Relaxed structures: Sn2As2Se5

In Sn2As2Se5, one Sn atom in 8 was replaced by Al, Cu or Ga. All runs used one cell of 36 atoms, in which the atoms and the lattice relaxed.

Al substituting for Sn in Sn2As2Se5 (P-3m1), 1 in 8, relaxed in r2SCAN+rVV10:
{"group": "P3m1", "cell": {"a": 7.954, "c": 16.052}, "sites": [["Al", "1a", 0, 0, 0.1143], ["As", "1c", "2/3", "1/3", 0.3398], ["As", "1c", "2/3", "1/3", 0.6581], ["As", "3d", 0.162, 0.3239, 0.3248], ["As", "3d", 0.1673, 0.3347, 0.6706], ["Se", "1a", 0, 0, 0.4112], ["Se", "1a", 0, 0, 0.776], ["Se", "1b", "1/3", "2/3", 0.2237], ["Se", "1b", "1/3", "2/3", 0.5878], ["Se", "1c", "2/3", "1/3", 0.9999], ["Se", "3d", 0.0053, 0.5026, 0.7787], ["Se", "3d", 0.1524, 0.3048, 0.014], ["Se", "3d", 0.3011, 0.1506, 0.2141], ["Se", "3d", 0.3353, 0.1676, 0.5855], ["Se", "3d", 0.5034, 0.0067, 0.4099], ["Sn", "1b", "1/3", "2/3", 0.8783], ["Sn", "3d", 0.0014, 0.5007, 0.1157], ["Sn", "3d", 0.33, 0.165, 0.8904]]}

Al substituting for Sn in Sn2As2Se5 (P-3m1), 1 in 8, relaxed in rVV10:
{"group": "P3m1", "cell": {"a": 8.147, "c": 16.098}, "sites": [["Al", "1a", 0, 0, 0.1171], ["As", "1c", "2/3", "1/3", 0.3433], ["As", "1c", "2/3", "1/3", 0.6559], ["As", "3d", 0.1624, 0.3249, 0.3306], ["As", "3d", 0.167, 0.334, 0.6641], ["Se", "1a", 0, 0, 0.419], ["Se", "1a", 0, 0, 0.772], ["Se", "1b", "1/3", "2/3", 0.228], ["Se", "1b", "1/3", "2/3", 0.5797], ["Se", "1c", "2/3", "1/3", 0.9998], ["Se", "3d", 0.0061, 0.503, 0.7756], ["Se", "3d", 0.1517, 0.3034, 0.0142], ["Se", "3d", 0.3003, 0.1502, 0.2178], ["Se", "3d", 0.3353, 0.1677, 0.5791], ["Se", "3d", 0.5033, 0.0067, 0.4167], ["Sn", "1b", "1/3", "2/3", 0.8792], ["Sn", "3d", 0.0015, 0.5007, 0.1163], ["Sn", "3d", 0.3309, 0.1654, 0.8877]]}

Cu substituting for Sn in Sn2As2Se5 (P-3m1), 1 in 8, relaxed in r2SCAN+rVV10:
{"group": "P3m1", "cell": {"a": 7.864, "c": 16.26}, "sites": [["As", "1c", "2/3", "1/3", 0.3349], ["As", "1c", "2/3", "1/3", 0.6912], ["As", "3d", 0.1611, 0.3222, 0.6585], ["As", "3d", 0.1639, 0.3278, 0.3257], ["Cu", "1a", 0, 0, 0.1619], ["Se", "1a", 0, 0, 0.4102], ["Se", "1a", 0, 0, 0.772], ["Se", "1b", "1/3", "2/3", 0.2212], ["Se", "1b", "1/3", "2/3", 0.5776], ["Se", "1c", "2/3", "1/3", 0.9978], ["Se", "3d", 0.1635, 0.327, 0.0037], ["Se", "3d", 0.3225, 0.1612, 0.2186], ["Se", "3d", 0.3249, 0.1624, 0.5828], ["Se", "3d", 0.5036, 0.0072, 0.7773], ["Se", "3d", 0.5039, 0.0079, 0.4118], ["Sn", "1b", "1/3", "2/3", 0.908], ["Sn", "3d", 0.3292, 0.1646, 0.8838], ["Sn", "3d", 0.5007, 0.0014, 0.1128]]}

Cu substituting for Sn in Sn2As2Se5 (P-3m1), 1 in 8, relaxed in rVV10:
{"group": "P3m1", "cell": {"a": 8.063, "c": 16.318}, "sites": [["As", "1c", "2/3", "1/3", 0.339], ["As", "1c", "2/3", "1/3", 0.6826], ["As", "3d", 0.1624, 0.3247, 0.655], ["As", "3d", 0.165, 0.33, 0.3324], ["Cu", "1a", 0, 0, 0.1685], ["Se", "1a", 0, 0, 0.4177], ["Se", "1a", 0, 0, 0.7686], ["Se", "1b", "1/3", "2/3", 0.226], ["Se", "1b", "1/3", "2/3", 0.5722], ["Se", "1c", "2/3", "1/3", 0.9982], ["Se", "3d", 0.1629, 0.3257, 0.002], ["Se", "3d", 0.3239, 0.1619, 0.2221], ["Se", "3d", 0.3276, 0.1638, 0.5769], ["Se", "3d", 0.5027, 0.0053, 0.4186], ["Se", "3d", 0.5027, 0.0054, 0.7718], ["Sn", "1b", "1/3", "2/3", 0.9046], ["Sn", "3d", 0.3302, 0.1651, 0.8821], ["Sn", "3d", 0.5001, 0.0001, 0.1134]]}

Ga substituting for Sn in Sn2As2Se5 (P-3m1), 1 in 8, relaxed in r2SCAN+rVV10:
{"group": "P3m1", "cell": {"a": 7.87, "c": 16.269}, "sites": [["As", "1c", "2/3", "1/3", 0.3082], ["As", "1c", "2/3", "1/3", 0.6646], ["As", "3d", 0.1679, 0.3358, 0.67], ["As", "3d", 0.1717, 0.3434, 0.3394], ["Ga", "1a", 0, 0, 0.102], ["Se", "1a", 0, 0, 0.4196], ["Se", "1a", 0, 0, 0.7757], ["Se", "1b", "1/3", "2/3", 0.2257], ["Se", "1b", "1/3", "2/3", 0.5867], ["Se", "1c", "2/3", "1/3", 0.9995], ["Se", "3d", 0.0017, 0.5009, 0.7756], ["Se", "3d", 0.0064, 0.5032, 0.415], ["Se", "3d", 0.1631, 0.3262, 0.0004], ["Se", "3d", 0.3358, 0.1679, 0.2212], ["Se", "3d", 0.3361, 0.168, 0.5848], ["Sn", "1b", "1/3", "2/3", 0.8854], ["Sn", "3d", 0.0013, 0.5007, 0.117], ["Sn", "3d", 0.3326, 0.1663, 0.8875]]}

Ga substituting for Sn in Sn2As2Se5 (P-3m1), 1 in 8, relaxed in rVV10:
{"group": "P3m1", "cell": {"a": 8.074, "c": 16.299}, "sites": [["As", "1c", "2/3", "1/3", 0.3209], ["As", "1c", "2/3", "1/3", 0.6694], ["As", "3d", 0.1659, 0.3318, 0.6607], ["As", "3d", 0.1701, 0.3401, 0.342], ["Ga", "1a", 0, 0, 0.1146], ["Se", "1a", 0, 0, 0.4248], ["Se", "1a", 0, 0, 0.7703], ["Se", "1b", "1/3", "2/3", 0.2293], ["Se", "1b", "1/3", "2/3", 0.5768], ["Se", "1c", "2/3", "1/3", 0.9994], ["Se", "3d", 0.0035, 0.5017, 0.4217], ["Se", "3d", 0.1643, 0.3286, 0.9999], ["Se", "3d", 0.333, 0.1665, 0.5776], ["Se", "3d", 0.3361, 0.1681, 0.2269], ["Se", "3d", 0.5006, 0.0011, 0.7709], ["Sn", "1b", "1/3", "2/3", 0.8937], ["Sn", "3d", 0.3328, 0.1664, 0.8834], ["Sn", "3d", 0.5001, 0.0001, 0.1172]]}
